Relaxed point defects in Pt3InSn5 (C2/m)

Each is one defect in a periodic cell, named by the atoms that it adds and removes. Nearby atoms may have rearranged, and its site needn't be the most stable one. Unless it was free, the lattice is the bulk crystal's, which may come from another functional.

One interstitial H atom (HIn4Pt12Sn20), relaxed in r2SCAN with the lattice free:
37
Lattice="-0.0041 -9.1682 0.0279 -9.1788 -0.0043 0.0083 -4.5846 -4.5584 -9.4302" pbc="T T T"
Sn -7.722 -9.164 -9.406
Sn -9.181 -5.996 -9.417
Pt -6.895 -11.487 -7.958
Pt -11.466 -6.879 -7.988
Pt -6.906 -6.824 -7.97
Pt -11.495 -11.42 -7.939
Sn -9.19 -11.458 -6.357
In -6.889 -9.151 -6.377
Sn -9.19 -6.886 -6.354
Sn -4.593 -6.807 -6.417
In -11.466 -4.564 -6.38
Sn -4.61 -11.441 -6.324
Sn -11.47 -9.137 -6.339
Sn -6.899 -4.564 -6.334
Pt -4.591 -9.025 -4.821
Pt -9.183 -4.603 -4.759
Pt -4.595 -4.586 -4.751
Pt -9.184 -9.183 -4.741
H -4.067 -10.13 -3.699
Sn -6.871 -9.198 -3.155
Sn -2.237 -4.645 -3.166
In -2.216 -9.165 -3.055
Sn -9.157 -6.917 -3.101
Sn -4.592 -6.85 -3.121
In -6.966 -4.662 -3.107
Sn -9.179 -2.305 -3.142
Sn -4.62 -2.643 -2.881
Pt -6.875 -6.942 -1.491
Pt -2.296 -6.863 -1.51
Pt -2.259 -2.372 -1.504
Pt -6.924 -2.286 -1.523
Sn -4.594 -7.717 -0.028
Sn -0.011 -6.067 0.005
Sn -6.06 -4.612 -0.047
Sn -9.18 -3.17 -0.023
Sn -7.73 -0.01 -0.001
Sn -1.458 -0.024 -0.045
